Relaxed structures from a DFT study of these cases:
- an O vacancy with added NH near the interface of amorphous SiO2 on amorphous InGaZnO4 (model 2)
- an O vacancy near the interface of amorphous SiO2 on amorphous InGaZnO4 (model 2)

They can include metastable forms and reference structures, such as a clean host or a free molecule. Learned potentials proposed many of the starting structures, and made any amorphous part.

A periodic cell (Ga20HIn20NO149Si35Zn20), relaxed in HSE06:
246
Lattice="11 0 0 0 11 0 0 0 26.7144" pbc="T T T"
In 8.344 5.685 0.046
O 6.948 1.4 0.132
In 10.997 9.042 0.074
O 3.533 9.065 0.127
Zn 9.009 1.145 0.204
O 7.224 3.893 0.526
Zn 10.706 3.509 0.618
O 6.723 6.866 0.728
Zn 5.876 0.095 0.942
O 6.82 9.436 0.904
O 9.748 10.554 0.98
Ga 2.544 10.537 1.104
Zn 2.68 7.579 1.226
O 9.782 7.861 1.345
O 9.494 2.394 1.743
Zn 2.334 2.58 1.73
O 3.981 6.269 1.704
O 4.229 0.029 1.8
O 1.463 9.184 1.805
O 0.979 4.08 2.026
O 9.055 5.33 2.05
O 1.632 0.866 2.151
Zn 10.724 6.54 2.328
In 8.513 9.239 2.265
Zn 10.555 0.755 2.427
In 7.9 3.429 2.591
In 5.744 6.663 2.586
O 1.506 6.842 2.935
O 3.51 3.357 2.973
In 2.864 5.279 3.196
O 6.601 2.03 3.389
O 7.473 7.648 3.444
Ga 4.554 10.279 3.482
O 8.926 10.825 3.53
O 6.762 5.08 3.633
Ga 1.632 8.6 3.631
O 3.528 8.774 3.722
In 0.088 3.635 3.834
Ga 8.499 5.989 3.794
O 6.352 10.204 3.765
Zn 4.801 2.414 4.02
O 0.152 1.657 4.221
Zn 1.907 0.835 4.264
Ga 7.357 0.674 4.419
O 9.153 4.06 4.37
O 4.448 6.279 4.411
O 10.08 6.703 4.398
O 3.853 0.639 4.509
O 0.916 10.021 4.61
Zn 10.082 0.115 5.139
O 1.547 4.667 5.081
Zn 6.882 8.693 5.11
Ga 5.739 5.16 5.317
Ga 3.714 7.734 5.449
O 1.783 7.798 5.537
O 8.615 1.349 5.642
O 4.565 3.678 5.588
O 5.025 9.027 5.965
Ga 2.771 3.646 6.136
In 0.249 6.364 6.102
O 6.634 6.736 6.124
O 8.306 9.579 6.097
O 6.161 0.973 6.246
O 2.342 1.841 6.271
In 9.013 3.248 6.384
O 7.052 4.235 6.386
In 4.308 0.078 6.524
Ga 1.094 9.505 6.458
O 10.997 10.996 6.911
O 3.945 6.703 7.024
O 9.555 5.317 7.073
Zn 7.847 0.395 7.283
Zn 6.149 2.707 7.25
Ga 7.746 5.807 7.295
O 2.692 9.906 7.267
Ga 0.88 1.515 7.404
O 10.852 3.029 7.389
O 10.868 8.35 7.437
Zn 5.546 7.752 7.487
Ga 9.045 8.852 7.571
O 2.798 4.141 7.892
O 8.036 2.285 8.125
O 1.042 6.114 8.163
O 8.223 7.398 8.32
Ga 2.945 5.978 8.354
O 4.407 0.634 8.6
Zn 10.922 4.544 8.604
O 8.353 10.122 8.781
Zn 3.315 2.533 8.881
O 5.385 3.095 8.976
O 7.187 5.272 9.032
O 5.413 8.76 9.043
O 1.636 1.48 9.083
Ga 0.637 7.832 9.219
In 3.541 9.724 9.173
O 2.541 7.766 9.546
Ga 8.595 2.703 9.803
O 4.157 5.799 9.782
Ga 8.688 6.205 9.803
Ga 5.653 4.686 9.874
Zn 9.797 10.576 10.027
O 9.468 4.398 10.131
O 0.459 9.574 10.054
O 9.941 1.507 10.178
O 10.303 7.082 10.226
In 7 8.987 10.303
In 5.306 1.4 10.39
Ga 0.667 1.976 10.534
O 3.698 2.658 10.86
O 1.002 3.777 10.905
O 7.361 2.151 11.098
Ga 3.665 7.086 11.128
O 3.439 10.549 11.06
O 7.852 7.16 11.158
O 6.067 10.669 11.289
O 8.692 9.746 11.529
Ga 2.678 3.863 11.701
In 1.535 10.087 11.745
N 5.894 4.747 11.762
Zn 10.529 4.654 11.94
O 5.261 7.902 11.863
O 0.907 1.081 12.111
H 4.93 4.729 12.068
O 3.044 5.63 12.244
In 9.625 7.948 12.229
O 2.666 8.232 12.287
In 7.61 0.409 12.432
Zn 6.926 3.398 12.704
In 4.364 9.656 12.74
O 10.746 6.309 12.827
In 6.659 6.452 12.766
Zn 1.411 7.068 13.202
O 0.283 9.042 13.314
O 6.216 1.818 13.508
O 2.586 3.409 13.478
O 10.363 3.418 13.64
O 8.132 4.704 13.576
O 8.127 7.584 13.82
O 2.414 10.473 13.799
O 8.927 0.64 13.89
In 0.961 2.066 13.909
O 5.561 10.467 14.179
In 3.41 5.089 14.313
O 5.234 6.227 14.426
Si 1.115 9.844 14.49
Si 9.203 4.047 14.613
Si 5.618 0.971 14.76
O 0.141 0.052 15.002
O 2.134 6.521 15.092
O 4.175 1.544 15.237
Si 9.504 10.925 15.175
Si 8.148 8.064 15.364
O 9.001 9.419 15.385
O 8.335 2.977 15.473
Si 5.278 7.232 15.725
O 4.008 8.234 15.653
O 1.652 2.422 15.751
O 9.902 4.951 15.79
O 6.585 8.139 15.807
O 1.422 8.922 15.772
O 6.596 1.106 16.057
Si 3.176 2.397 16.15
Si 2.502 7.774 16.072
O 3.863 3.983 16.175
O 9.169 0.718 16.532
Si 7.981 1.804 16.516
O 8.809 7.135 16.483
O 5.085 6.216 16.971
Si 9.411 5.781 17.092
Si 4.66 4.734 17.436
O 2.518 7.494 17.644
O 3.195 1.936 17.684
O 5.939 3.884 17.829
O 8.287 4.994 17.941
O 7.946 2.361 18.029
O 10.557 6.185 18.159
O 0.773 0.773 18.418
Si 7.401 3.787 18.522
O 3.665 4.81 18.676
Si 2.044 1.757 18.796
Si 2.571 7.904 19.206
O 1.426 3.171 19.268
O 9.891 9.768 19.257
O 2.989 9.44 19.449
Si 10.875 0.044 19.567
Si 10.856 6.54 19.717
O 1.133 7.516 19.801
O 2.914 1.062 19.974
O 3.653 7.036 20.009
O 7.333 3.832 20.126
Si 3.804 5.448 20.164
O 9.94 1.126 20.348
O 9.695 7.423 20.438
O 0.126 5.131 20.489
Si 2.572 10.586 20.524
Si 9.306 8.987 20.598
O 0.977 10.503 20.636
Si 1.266 3.985 20.657
O 5.255 5.248 20.761
O 2.651 4.745 21.036
O 7.717 9.053 20.955
Si 6.491 4.436 21.37
Si 9.411 0.586 21.789
O 0.993 2.867 21.788
O 9.835 9.976 21.829
O 7.793 0.533 21.897
O 3.216 10.441 21.967
O 7.373 5.456 22.219
Si 7.269 10.007 22.22
O 5.87 3.243 22.255
O 5.68 9.877 22.308
O 10.051 1.516 22.935
Si 4.422 10.595 23.004
Si 0.468 2.268 23.182
O 4.863 1.1 23.359
O 9.631 4.987 23.396
O 8.817 7.391 23.36
Si 8.267 5.867 23.496
Si 5.299 2.621 23.608
O 7.866 9.718 23.707
O 1.387 1.223 24.028
O 3.949 3.358 24.175
O 0.474 3.484 24.227
O 0.943 6.005 24.288
Si 8.883 8.644 24.383
O 3.928 9.904 24.362
Si 10.78 4.896 24.499
O 6.447 2.791 24.748
O 3.222 7.355 24.793
O 7.536 5.607 24.88
O 10.315 9.143 24.851
Si 2.065 6.383 25.389
Si 4.015 8.654 25.366
O 5.592 8.299 25.463
Si 1.207 1.281 25.653
Si 3.461 3.527 25.703
O 8.173 8.145 25.782
O 2.776 4.972 25.901
O 10.216 4.907 26.038
O 10.786 1.837 26.183
O 2.369 2.386 26.245
O 1.545 10.829 26.262
Si 6.346 2.86 26.366
Si 6.758 8.213 26.544
O 1.32 7.154 26.592
O 4.749 3.162 26.656

A periodic cell (Ga20In20O150Si35Zn20), relaxed in r2SCAN:
245
Lattice="11 0 0 0 11 0 0 0 26.7144" pbc="T T T"
O 1.312 7.045 0.038
In 8.338 5.758 0.061
In 0.01 9.109 0.076
Zn 8.975 1.144 0.242
O 6.971 1.426 0.168
O 3.523 9.122 0.173
O 7.226 3.947 0.544
Zn 10.649 3.467 0.59
O 6.718 6.938 0.729
O 6.856 9.51 0.931
O 9.76 10.577 1.011
Zn 5.93 0.177 1.12
Ga 2.536 10.591 1.136
Zn 2.737 7.664 1.311
O 9.822 7.822 1.273
Zn 2.286 2.658 1.698
O 4.004 6.309 1.722
O 4.216 0.085 1.838
O 9.48 2.407 1.77
Zn 10.99 6.338 1.751
O 1.447 9.222 1.823
O 0.915 4.199 1.94
O 9.118 5.372 2.046
O 1.597 0.934 2.136
In 8.581 9.227 2.279
Zn 10.536 0.792 2.474
In 7.916 3.51 2.627
In 5.781 6.726 2.606
O 1.447 6.835 2.948
O 3.439 3.393 2.98
O 6.584 2.067 3.347
In 2.901 5.355 3.265
O 7.514 7.717 3.44
Ga 4.528 10.287 3.513
O 8.927 10.863 3.544
O 6.824 5.154 3.641
Ga 1.536 8.584 3.655
O 3.474 8.792 3.712
O 6.34 10.257 3.746
In 0.136 3.704 3.819
Ga 8.641 6.102 3.777
Zn 4.784 2.457 3.98
Zn 1.903 0.871 4.246
O 0.171 1.721 4.247
Ga 7.338 0.732 4.427
O 9.217 4.169 4.395
O 4.487 6.348 4.433
O 3.835 0.691 4.491
O 9.996 6.944 4.627
O 0.883 10.064 4.607
O 1.585 4.714 5.089
Zn 6.907 8.745 5.107
Zn 10.069 0.155 5.156
Ga 5.787 5.21 5.314
O 4.585 3.727 5.547
Ga 3.707 7.802 5.462
O 8.623 1.432 5.622
O 1.777 7.838 5.552
O 5.029 9.1 5.939
Ga 2.802 3.682 6.138
O 6.654 6.807 6.14
O 8.297 9.663 6.117
O 6.171 1.036 6.226
In 0.225 6.411 6.174
O 2.397 1.865 6.305
In 9.059 3.319 6.406
O 7.066 4.288 6.402
In 4.286 0.169 6.517
Ga 1.082 9.544 6.46
O 10.989 0.046 6.921
O 3.959 6.773 7.036
O 9.552 5.344 7.2
Zn 7.861 0.455 7.28
Zn 6.177 2.754 7.266
Ga 7.743 5.864 7.328
O 2.688 9.949 7.255
Ga 0.906 1.548 7.414
O 10.915 3.088 7.403
Zn 5.569 7.827 7.476
O 10.873 8.398 7.471
Ga 9.049 8.906 7.58
O 2.843 4.185 7.893
O 8.062 2.33 8.124
O 1.07 6.152 8.199
Ga 2.974 6.023 8.364
O 8.208 7.472 8.367
O 4.421 0.68 8.59
Zn 10.99 4.56 8.684
O 8.373 10.193 8.79
Zn 3.345 2.567 8.864
O 5.417 3.121 8.997
O 5.42 8.803 9.047
O 1.672 1.493 9.092
O 7.186 5.31 9.069
Ga 0.66 7.879 9.239
In 3.541 9.773 9.167
O 2.573 7.812 9.555
Ga 8.601 2.753 9.812
O 4.165 5.814 9.813
Ga 8.716 6.227 9.817
Ga 5.652 4.705 9.916
O 0.497 9.633 10.046
Zn 9.832 10.633 10.024
O 9.963 1.565 10.174
O 9.486 4.435 10.168
O 10.334 7.115 10.248
In 7.045 9.004 10.285
In 5.283 1.398 10.422
Ga 0.695 2.049 10.521
O 3.7 2.702 10.842
O 1.045 3.868 10.836
O 7.354 2.205 11.098
Ga 3.699 7.141 11.13
O 3.495 10.649 11.057
O 7.885 7.179 11.181
O 6.1 10.676 11.307
O 8.735 9.792 11.526
Ga 2.744 3.971 11.657
O 5.909 4.795 11.749
In 1.574 10.171 11.742
Zn 10.581 4.731 11.915
O 5.305 7.917 11.864
O 0.918 1.158 12.1
O 2.985 5.741 12.237
In 9.665 8 12.249
O 2.712 8.322 12.284
In 7.64 0.45 12.436
Zn 6.929 3.443 12.667
In 4.409 9.7 12.746
In 6.693 6.469 12.768
O 10.78 6.353 12.863
Zn 1.47 7.097 13.168
O 0.31 9.117 13.302
O 2.611 3.467 13.429
O 6.196 1.887 13.484
O 8.086 4.788 13.532
O 10.349 3.516 13.609
O 8.171 7.632 13.835
O 2.452 10.547 13.8
O 8.996 0.771 13.853
In 0.964 2.157 13.889
O 5.616 10.522 14.188
In 3.48 5.132 14.257
O 5.293 6.272 14.414
Si 1.149 9.907 14.484
Si 9.182 4.149 14.574
Si 5.626 1.038 14.753
O 0.182 0.122 15.003
Si 9.54 0.032 15.147
O 2.181 6.552 15.076
O 4.17 1.585 15.229
O 8.986 9.541 15.346
O 8.307 3.079 15.43
Si 8.178 8.157 15.363
O 4.037 8.287 15.621
O 1.651 2.524 15.736
Si 5.311 7.289 15.712
O 9.861 5.063 15.754
O 6.612 8.203 15.809
O 1.447 8.966 15.757
O 6.611 1.195 16.047
Si 3.179 2.464 16.132
Si 2.531 7.814 16.05
O 3.892 4.037 16.152
O 9.204 0.838 16.498
Si 7.997 1.905 16.49
O 8.87 7.28 16.514
O 5.105 6.272 16.961
Si 9.407 5.879 17.083
Si 4.664 4.792 17.425
O 2.556 7.547 17.63
O 3.189 2 17.669
O 5.932 3.936 17.852
O 8.253 5.11 17.92
O 7.986 2.464 18.004
O 10.572 6.212 18.159
O 0.769 0.82 18.405
Si 7.41 3.872 18.517
O 3.651 4.869 18.655
Si 2.04 1.811 18.782
Si 2.59 7.951 19.196
O 1.412 3.22 19.264
O 9.888 9.812 19.257
O 3.002 9.49 19.45
Si 10.874 0.092 19.561
Si 10.868 6.583 19.716
O 1.147 7.561 19.787
O 2.914 1.118 19.963
O 3.668 7.08 20.01
O 7.364 3.888 20.127
Si 3.808 5.487 20.153
O 9.938 1.176 20.347
O 9.704 7.464 20.44
O 0.129 5.179 20.506
Si 2.578 10.642 20.52
Si 9.309 9.028 20.604
O 0.98 10.553 20.631
Si 1.267 4.027 20.661
O 5.261 5.263 20.749
O 2.659 4.782 21.033
O 7.718 9.085 20.969
Si 6.504 4.469 21.373
Si 9.401 0.632 21.788
O 0.997 2.907 21.796
O 9.839 10.023 21.833
O 7.778 0.573 21.89
O 3.224 10.511 21.965
O 7.38 5.498 22.225
Si 7.263 10.044 22.23
O 5.894 3.272 22.27
O 5.674 9.882 22.341
O 10.036 1.567 22.939
Si 4.417 10.619 23.025
Si 0.464 2.301 23.187
O 4.901 1.112 23.394
O 9.649 5.037 23.41
O 8.823 7.442 23.359
Si 8.277 5.914 23.501
Si 5.33 2.641 23.627
O 7.882 9.778 23.715
O 1.376 1.237 24.024
O 3.966 3.364 24.194
O 0.482 3.512 24.246
O 0.96 6.038 24.366
Si 8.895 8.695 24.385
O 3.869 9.916 24.363
Si 10.788 4.927 24.523
O 6.473 2.826 24.774
O 10.342 9.18 24.842
O 7.54 5.654 24.885
O 3.201 7.375 24.918
Si 4.003 8.705 25.411
Si 2.077 6.356 25.493
O 5.589 8.389 25.484
Si 1.188 1.276 25.65
Si 3.475 3.502 25.726
O 8.173 8.209 25.782
O 2.795 4.944 25.955
O 10.217 4.933 26.066
O 10.754 1.821 26.171
O 2.358 2.373 26.251
O 1.53 10.825 26.268
Si 6.366 2.884 26.396
Si 6.765 8.302 26.56
O 4.756 3.135 26.687
